Relaxed structures: amorphous Si60La24Al16 oxynitride with 59% N

A learned potential made each cell by melting and quenching, and DFT then relaxed it at 0 K.

A cell of the glass, with its volume free (Al7La10N35O25Si26), relaxed in r2SCAN+rVV10:
103
Lattice="11.0456 0 0 0 11.0456 0 0 0 11.0456" pbc="T T T"
N 10.633 6.306 0.006
La 1.662 4.31 0.056
N 0.812 8.892 0.234
Al 0.761 10.785 0.238
N 4.935 5.379 0.455
O 6.811 3.437 0.815
N 2.302 6.59 0.828
Si 3.987 6.735 0.997
O 5.419 10.512 1.229
N 9.363 1.802 1.379
Al 3.652 10.606 1.406
La 7.093 1.008 1.657
Si 5.758 4.432 1.68
O 0.636 0.395 1.897
N 2.167 3.272 1.921
La 9.008 4.143 2.021
La 6.425 8.52 2.089
O 2.701 9.244 2.169
La 0.5 7.428 2.289
O 8.332 9.935 2.447
O 6.818 5.399 2.525
N 4.528 7.131 2.522
Si 10.522 1.392 2.573
N 5.091 3.158 2.651
Al 3.425 2.359 2.798
N 3.488 0.558 2.985
Si 3.566 8.291 3.282
N 10.851 2.898 3.386
Si 1.353 3.611 3.361
O 7.58 2.868 3.57
N 1.033 5.279 3.733
N 10.066 0.436 3.901
Si 9.208 10.029 3.861
Si 6.037 2.61 4.005
O 9.07 5.481 3.961
N 4.746 9.283 4.024
N 5.966 0.845 4.232
Al 7.35 5.866 4.214
O 7.401 7.658 4.228
N 2.211 7.781 4.181
N 10.424 8.786 4.178
La 1.39 10.345 4.163
Si 4.475 10.95 4.244
N 2.554 2.829 4.498
Al 10.557 5.192 4.756
Si 1.926 6.292 4.961
N 8.012 10.11 5.141
O 5.2 3.229 5.287
N 3.287 5.422 5.426
Si 3.618 3.83 5.472
Si 6.923 0.29 5.626
O 6.396 5.522 5.563
Si 7.849 8.434 5.643
N 3.627 0.087 5.814
La 9.817 1.911 5.772
N 0.336 6.492 5.926
Si 10.682 8.157 5.851
Al 2.593 1.602 5.984
O 7.595 1.733 6.104
O 10.596 4.108 6.144
La 4.928 7.181 6.053
O 1.002 0.904 6.271
N 9.188 8.04 6.547
N 0.827 9.202 6.653
O 6.685 8.405 6.757
N 3.373 2.969 6.965
O 2.609 7.332 7.012
N 6.069 11.018 7.06
Si 11.037 5.277 7.254
Si 4.454 10.644 7.34
Si 0.47 10.746 7.384
O 9.973 0.123 7.49
La 5.87 2.437 7.608
O 1.501 4.804 7.803
Si 2.144 8.771 7.865
N 3.955 9.163 8.073
Si 2.545 3.492 8.333
Al 2.798 6.224 8.395
La 8.155 9.527 8.358
N 9.972 5.429 8.45
O 4.06 0.719 8.583
N 1.645 10.504 8.595
N 4.717 6.651 8.803
N 1.939 2.279 9.292
N 6.092 4.044 9.293
N 3.34 4.639 9.304
N 1.633 7.593 9.259
Si 2.559 0.723 9.351
Si 4.875 8.284 9.352
O 9.834 8.549 9.467
Si 4.919 5.179 9.704
O 6.341 8.853 9.692
N 8.168 2.166 9.937
Si 9.831 5.169 10.043
Si 11.012 7.77 10.151
Si 7.364 3.613 10.262
O 10.677 0.754 10.379
O 8.3 4.953 10.622
Si 9.672 1.98 10.723
O 10.389 3.584 10.668
Si 2.28 7.999 10.863
N 3.989 8.228 10.9
O 2.616 0.151 10.988

A cell of the glass, with its volume free (Al6La10N34O23Si25), relaxed in r2SCAN+rVV10:
98
Lattice="10.8452 0 0 0 10.8452 0 0 0 10.8452" pbc="T T T"
N 2.761 10.219 0.356
O 10.014 7.482 0.727
N 4.9 8.608 0.828
O 5.681 5.416 0.99
N 2.234 7.629 1.039
N 2.805 4.641 1.097
O 9.116 0.745 1.375
N 6.414 1.095 1.443
La 7.467 3.642 1.419
Si 3.341 8.859 1.447
Si 7.618 10.72 1.426
La 6.803 7.462 1.522
O 3.606 1.415 1.82
Si 4.437 4.735 1.812
O 8.609 5.624 1.797
Si 2.51 0.163 1.853
Si 9.9 6.599 2.056
N 1.057 0.867 2.205
Al 2.253 6.182 2.168
Si 5.144 1.692 2.403
N 5.199 3.355 2.462
Si 10.28 1.041 2.571
N 7.618 9.576 2.652
N 10.225 2.747 2.823
La 1.761 3.17 2.772
N 0.482 5.841 2.793
N 3.066 9.744 2.894
N 3.828 5.69 3.09
N 9.63 7.677 3.445
O 9.972 10.552 3.6
O 7.819 3.132 3.813
O 5.564 7.568 3.78
Si 8.847 9.217 3.77
O 5.228 1.057 3.893
Si 9.392 3.456 4.125
Si 4.967 6.131 4.324
Si 10.571 6.398 4.337
La 1.246 9.43 4.464
La 5.788 9.703 4.503
N 9.521 5.075 4.815
N 6.277 5.249 4.916
La 5.825 3.005 5.117
N 2.925 3.244 5.117
O 9.851 2.39 5.326
N 0.838 7.256 5.276
N 8.18 9.295 5.31
N 3.731 6.091 5.616
Al 7.891 5.282 5.797
Si 2.719 4.744 5.928
N 2.071 0.332 5.999
Si 2.835 1.887 6.145
N 4.064 9.013 6.116
Si 8.953 2.193 6.649
Si 8.815 10.037 6.649
O 8.17 0.752 6.654
Si 3.942 7.409 6.698
N 4.307 1.134 6.785
N 1.418 5.076 6.894
Si 1.098 6.777 6.882
Si 3.461 10.392 6.89
N 7.994 3.551 6.996
N 10.56 10.02 6.952
Al 0.64 0.775 7.235
O 7.917 6.402 7.161
O 1.825 2.35 7.406
O 4.497 3.644 7.373
O 2.503 7.454 7.549
O 10.144 1.939 7.749
N 5.145 6.765 7.814
N 10.614 7.12 7.861
Si 4.753 2.162 8.155
Si 10.344 8.745 8.227
Si 6.799 6.424 8.306
N 8.615 9.363 8.272
Al 4.774 5 8.439
O 3.064 10.023 8.446
La 10.391 4.757 8.517
Si 7.291 3.383 8.647
N 6.302 2.016 8.782
O 5.807 9.483 8.809
N 6.525 4.873 8.98
O 1.057 0.873 9.144
Si 2.045 2.276 9.092
Si 7.293 9.102 9.332
N 3.64 1.972 9.411
O 3.449 5.333 9.488
O 7.179 7.444 9.592
La 9.328 0.75 9.74
O 8.548 3.141 9.743
La 3.966 7.815 9.692
N 0.397 9.099 9.654
Al 1.799 10.218 9.689
N 1.233 3.5 9.834
O 1.013 5.985 10.182
La 5.097 0.231 10.411
Si 2.161 4.806 10.372
N 7.621 10.039 10.706
Al 0.699 7.647 10.782

A cell of the glass, with its volume free (Al7La11N36O25Si26), relaxed in r2SCAN+rVV10:
105
Lattice="11.0763 0 0 0 11.0763 0 0 0 11.0763" pbc="T T T"
N 10.686 10.335 0.068
O 0.679 1.849 0.307
N 6.899 8.614 0.322
O 6.537 2.988 0.399
Si 6.378 10.213 0.353
N 7.492 0.371 0.523
O 8.823 4.389 0.594
N 1.943 6.471 0.873
Si 6.285 7.119 0.905
Si 0.379 0.396 1.031
N 3.993 4.118 1.195
La 3.082 8.87 1.343
Si 7.106 1.719 1.401
O 1.86 10.932 1.476
Si 5.541 3.615 1.596
La 9.49 8.536 1.62
O 5.196 10.358 1.565
O 7.688 6.628 1.749
La 3.057 1.823 1.836
Al 3.421 5.75 1.838
La 10.374 3.633 1.894
N 4.902 6.991 2.016
O 8.415 2.056 2.318
O 10.862 0.987 2.443
Si 1.073 6.875 2.363
N 0.867 8.556 2.426
N 5.657 2.075 2.457
N 10.628 6.147 2.486
O 6.279 4.617 2.61
Si 7.46 5.613 3.019
Si 5.175 10.469 3.245
Al 9.342 0.945 3.414
N 2.341 6.271 3.351
N 3.643 0.019 3.547
N 9.461 10.164 3.545
Si 5.233 7.307 3.713
O 5.274 8.932 3.734
N 8.755 4.798 3.761
Si 9.963 6.04 4.029
La 0.967 10.287 3.961
N 6.449 0.174 4.116
O 2.174 2.156 4.142
Si 5.944 1.835 4.168
N 6.758 6.646 4.187
N 9.794 2.295 4.664
O 7.013 2.95 4.664
N 9.257 7.47 4.68
Si 3.253 1.062 4.867
Si 2.704 6.773 4.94
Si 9.301 9.247 4.948
Si 8.57 3.449 4.981
N 4.372 6.719 5.018
O 10.978 5.295 5.078
N 4.657 2.004 5.324
O 2.175 8.442 5.254
Si 7.655 7.466 5.415
N 7.68 9.173 5.594
Si 6.576 10.45 5.724
La 0.742 2.659 5.878
N 2.327 0.212 6.024
La 5.734 4.97 6.061
N 10.479 9.694 6.116
N 2.152 5.854 6.286
Al 3.327 9.668 6.296
N 5.042 10.234 6.44
N 8.297 4.131 6.497
Si 0.463 5.806 6.565
O 7.015 0.676 6.68
O 7.108 6.79 6.775
Al 5.204 1.035 6.864
Al 0.896 8.668 7.009
N 10.983 7.173 7.274
N 11.009 4.457 7.515
N 2.762 8.459 7.702
Si 9.88 9.943 7.735
Si 9.229 4.364 7.848
Al 3.003 6.526 7.827
O 4.632 5.762 8.011
O 9.505 0.403 8.103
O 8.873 8.783 8.406
N 5.124 1.849 8.479
N 0.323 9.717 8.518
N 1.922 2.977 8.639
Al 9.851 7.255 8.702
Si 1.003 4.354 8.927
N 8.862 5.713 8.976
La 6.407 7.526 8.957
O 3.257 10.816 9.016
La 7.658 1.403 9.061
N 9.228 3.178 9.144
La 0.629 1.118 9.156
N 2.029 5.764 9.218
Si 3.151 9.165 9.189
Si 4.473 0.728 9.562
La 4.017 3.886 9.667
O 4.33 8.4 9.946
O 5.643 10.712 9.997
Si 0.328 9.173 10.133
Si 9.41 4.558 10.19
N 10.869 7.55 10.324
N 0.083 4.738 10.416
O 1.975 9.088 10.366
Si 0.991 6.259 10.546
O 6.016 6.128 10.727
O 3.865 1.576 10.788

A cell of the glass, with its volume free (Al7La10N35O25Si26), relaxed in r2SCAN+rVV10:
103
Lattice="10.961 0 0 0 10.961 0 0 0 10.961" pbc="T T T"
O 3.424 8.702 0.005
Si 8.297 1.645 0.133
N 1.084 7.303 0.45
Si 0.368 3.339 0.697
N 9.134 0.279 0.796
N 4.779 3.147 0.873
Si 8.271 9.716 0.872
N 7.55 3.058 0.955
O 0.38 1.684 1.08
N 1.964 3.704 1.136
Al 8.632 4.629 1.067
N 4.338 10.953 1.083
N 9.194 8.396 1.226
Si 5.931 0.308 1.45
O 0.865 10.313 1.607
O 10.089 3.818 1.655
La 5.387 6.742 1.743
Si 10.555 0.356 1.766
N 6.9 9.889 1.878
Si 6.083 3.23 1.996
Si 1.729 7.445 1.985
N 2.965 6.208 2.108
La 3.014 1.615 2.185
O 8.899 5.937 2.307
Si 2.322 4.683 2.46
Si 9.393 7.499 2.623
N 6.067 1.562 2.652
N 6.238 4.618 2.949
O 2.371 8.697 2.853
N 0.167 7.603 3.137
Al 0.723 9.57 3.262
N 10.146 10.796 3.363
O 3.354 3.779 3.518
Si 6.997 9.279 3.495
N 0.99 4.689 3.552
O 5.582 8.468 3.647
N 8.252 8.09 3.839
Si 6.922 1.472 4.146
La 9.529 4.152 4.095
O 1.24 2.021 4.231
Al 0.964 6.337 4.252
N 8.548 1.979 4.4
N 7.288 10.705 4.453
Si 9.076 0.326 4.573
N 3.517 0.8 4.748
Al 1.939 3.589 4.685
O 1.442 10.293 4.734
La 3.705 9.163 4.87
La 5.287 4.625 5.012
O 2.585 6.584 4.954
Si 1.849 0.845 5.249
N 5.956 2.27 5.321
O 10.846 5.759 5.537
Si 8.03 7.506 5.473
N 8.103 5.802 5.664
Si 4.738 1.191 5.855
O 9.923 8.113 6.085
N 9.145 10.755 6.215
N 2.607 4.157 6.343
O 5.412 10.695 6.334
Al 7.187 10.17 6.424
Si 2.699 5.946 6.485
N 7.028 8.365 6.467
Si 10.802 6.826 6.725
N 1.541 1.498 6.81
O 4.256 6.209 6.857
Si 9.998 9.573 7.029
O 0.661 9.751 7.124
N 1.449 7.062 7.183
Si 2.731 2.639 7.337
Si 8.479 5.467 7.299
N 3.333 9.233 7.321
N 4.188 1.686 7.389
La 7.405 2.285 7.544
N 9.054 3.943 7.704
Si 1.805 8.718 7.69
O 9.774 6.392 7.893
Al 3.96 10.84 8.061
O 7.271 10.951 8.149
O 7.19 5.987 8.198
La 5.306 7.637 8.399
O 9.591 9.209 8.526
O 2.399 2.942 8.89
La 0.629 1.289 9.077
N 6.18 3.701 9.129
O 1.347 8.668 9.278
Si 9.47 3.766 9.4
N 5.109 10.069 9.383
O 3.089 6.672 9.453
O 2.818 0.108 9.629
N 8.927 2.126 9.623
Si 6.693 10.554 9.596
Si 6.894 5.182 9.667
N 0.085 3.656 10.028
La 9.972 7.572 10.086
N 8.581 5.083 10.249
La 3.425 4.511 10.268
Si 2.251 7.756 10.309
O 7.625 9.418 10.322
N 5.84 6.189 10.533
Al 6.022 2.702 10.589
Si 3.876 10.241 10.605
N 6.68 0.889 10.807

A cell of the glass, with its volume free (Al7La10N35O23Si25), relaxed in r2SCAN+rVV10:
100
Lattice="10.8073 0 0 0 10.8073 0 0 0 10.8073" pbc="T T T"
O 1.792 1.041 0.062
O 10.116 5.024 0.279
N 8.989 0.053 0.427
La 7.468 2.433 0.361
N 2.233 6.662 0.631
Si 7.689 9.744 0.714
Si 1.344 8.098 0.849
O 2.492 9.362 0.893
Si 5.019 0.634 1.348
N 5.283 2.339 1.301
N 10.307 2.317 1.365
Al 5.165 6.8 1.634
O 8.479 8.681 1.647
N 6.562 10.682 1.645
Al 9.84 4.151 1.835
Si 9.762 0.73 1.879
O 2.858 3.449 1.905
N 7.972 4.152 2.057
N 5.06 4.95 2.173
N 6.877 6.743 2.282
N 0.525 7.838 2.254
Si 4.455 3.333 2.408
O 0.327 0.095 2.47
O 4.091 7.852 2.485
Al 3.255 9.386 2.54
N 4.009 0.261 2.707
Si 6.728 5.08 2.84
La 2.602 5.73 2.761
Si 7.941 7.862 2.933
N 8.698 0.659 3.195
N 0.014 5.029 3.219
Si 7.171 10.753 3.252
La 1.637 1.815 3.351
Si 10.767 6.777 3.36
O 7.309 9.151 3.806
N 9.21 7.244 3.855
O 2.209 9.562 3.925
N 4.252 2.684 4.003
Si 4.604 1.003 4.221
N 6.237 0.663 4.425
La 10.282 9.704 4.434
N 6.599 4.82 4.51
O 1.365 6.967 4.536
La 7.8 2.657 4.806
O 10.16 2.884 4.893
Si 10.793 4.405 4.872
N 4.137 6.3 5.04
O 1.565 3.909 5.13
Si 2.379 10.152 5.442
Si 5.785 5.957 5.486
N 3.707 0.45 5.627
Al 8.691 6.919 5.62
Si 2.718 7.103 5.552
N 0.954 0.245 5.661
O 6.875 7.158 5.673
N 9.919 5.471 5.929
La 3.69 3.919 6.129
O 8.979 8.576 6.174
N 2.842 8.664 6.273
La 6.854 9.533 6.266
O 8.107 0.729 6.515
O 2.192 6.051 6.713
N 7.246 3.086 7.14
O 5.68 5.264 7.066
La 0.506 1.97 7.196
Si 3.816 0.902 7.389
Si 7.125 1.492 7.622
Si 9.853 5.537 7.648
N 5.51 0.83 7.713
N 3.031 2.371 7.787
Si 3.435 8.927 7.882
Si 6.963 4.523 7.952
N 8.237 5.651 8.127
Si 1.759 6.516 8.189
N 5.156 8.849 8.224
O 10.753 4.328 8.307
N 0.07 6.902 8.326
N 2.942 10.491 8.329
O 9.761 9.762 8.692
N 2.771 7.728 8.857
N 7.583 0.79 9.149
N 2.426 5.286 9.235
Si 10.254 8.284 9.257
Al 5.85 10.647 9.286
N 10.32 1.551 9.376
Si 9.221 0.289 9.515
O 6.507 4.16 9.536
Si 5.609 8.139 9.651
Al 0.648 4.838 9.905
O 9.02 7.692 10.039
La 3.556 2.988 10.084
Si 3.213 6.605 10.092
O 0.602 8.701 10.328
N 6.752 9.126 10.266
Al 2.78 10.53 10.266
O 1.278 3.341 10.46
N 4.913 6.883 10.522
N 4.529 0.26 10.567
La 7.943 5.981 10.644
Si 0.448 1.98 10.705

A cell of the glass, with its volume free (Al7La10N35O25Si26), relaxed in r2SCAN+rVV10:
103
Lattice="10.896 0 0 0 10.896 0 0 0 10.896" pbc="T T T"
Si 5.024 5.294 0.013
N 0.855 5.372 0.012
N 6.22 10.181 0.016
O 6.642 5.532 0.152
N 6.957 2.301 0.336
N 9.037 4.417 0.415
Si 10.719 4.05 0.514
La 8.449 10.688 0.512
Si 0.843 7.008 0.576
N 2.313 7.777 0.725
N 8.287 7.44 0.757
Si 4.889 9.697 1.03
N 5.081 8.042 1.076
La 2.752 3.751 1.505
N 4.221 5.585 1.473
Si 3.683 7.249 1.606
O 10.215 0.816 1.722
La 0.975 9.838 1.798
O 4.782 2.027 2.037
Si 6.535 2.165 1.962
O 0.07 7.125 2.029
Si 9.264 7.462 2.117
N 10.808 3.614 2.19
N 1.97 1.353 2.3
O 7.14 0.72 2.493
Si 0.257 1.923 2.494
O 9.463 9.079 2.516
N 4.063 10.227 2.526
Al 8.871 4.24 2.582
Si 3.668 1.01 2.752
N 7.203 3.439 2.861
La 6.367 6.298 2.942
N 8.832 6.088 3.025
N 3.459 7.604 3.329
O 2.305 5.096 3.383
O 6.603 8.21 4.042
Si 3.566 9.221 3.995
N 10.883 1.471 4.105
La 8.602 10.786 4.1
N 1.882 9.794 4.245
La 10.89 5.585 4.303
Si 2.996 6.247 4.341
Al 1.703 0.878 4.387
N 3.475 1.303 4.389
O 9.253 3.883 4.429
Al 7.383 3.194 4.716
N 4.497 5.851 5.101
Al 10.005 2.52 5.296
N 5.5 2.974 5.255
O 7.011 4.904 5.376
N 1.771 6.56 5.47
N 4.569 9.24 5.502
Si 6.267 8.638 5.551
O 10.237 9.556 5.563
Si 4.384 1.835 5.68
N 8.324 1.851 5.724
Si 1.003 9.71 5.75
Si 5.435 4.529 5.779
O 1.273 0.466 6.127
N 7.656 9.522 6.073
O 0.316 3.43 6.225
O 9.314 7.1 6.317
O 5.295 0.641 6.366
Si 9.104 8.699 6.535
Si 4.67 6.534 6.732
O 6.049 7.441 6.735
O 3.181 2.248 6.762
Si 1.736 7.224 6.997
Si 4.508 10.203 7.021
N 1.395 8.846 7.052
Si 2.216 1.067 7.406
N 5.136 5.004 7.393
La 8.437 5.044 7.385
O 3.379 7.164 7.488
La 7.502 0.759 7.653
Si 0.787 3.392 7.806
N 3.163 10.712 7.89
O 9.359 9.036 8.143
N 5.482 9.661 8.333
N 1.015 1.77 8.362
N 2.121 4.389 8.391
N 0.769 6.82 8.404
N 10.452 4.237 8.664
Al 3.904 4.661 8.706
N 5.495 1.372 9.033
O 7.256 3.368 8.96
Al 10.011 7.606 8.987
Si 0.854 5.286 9.113
N 8.53 6.476 9.218
La 2.138 9.106 9.338
Si 5.154 10.771 9.64
N 9.326 1.383 9.727
O 4.443 6.225 9.687
La 6.335 7.89 9.675
Si 0.139 1.368 9.806
Si 5.943 2.698 9.898
Al 8.431 2.911 10.25
N 4.638 3.765 10.244
O 0.75 10.848 10.382
O 10.858 8.075 10.54
O 3.833 10.358 10.696
O 0.565 2.686 10.811
Si 8.271 5.947 10.812
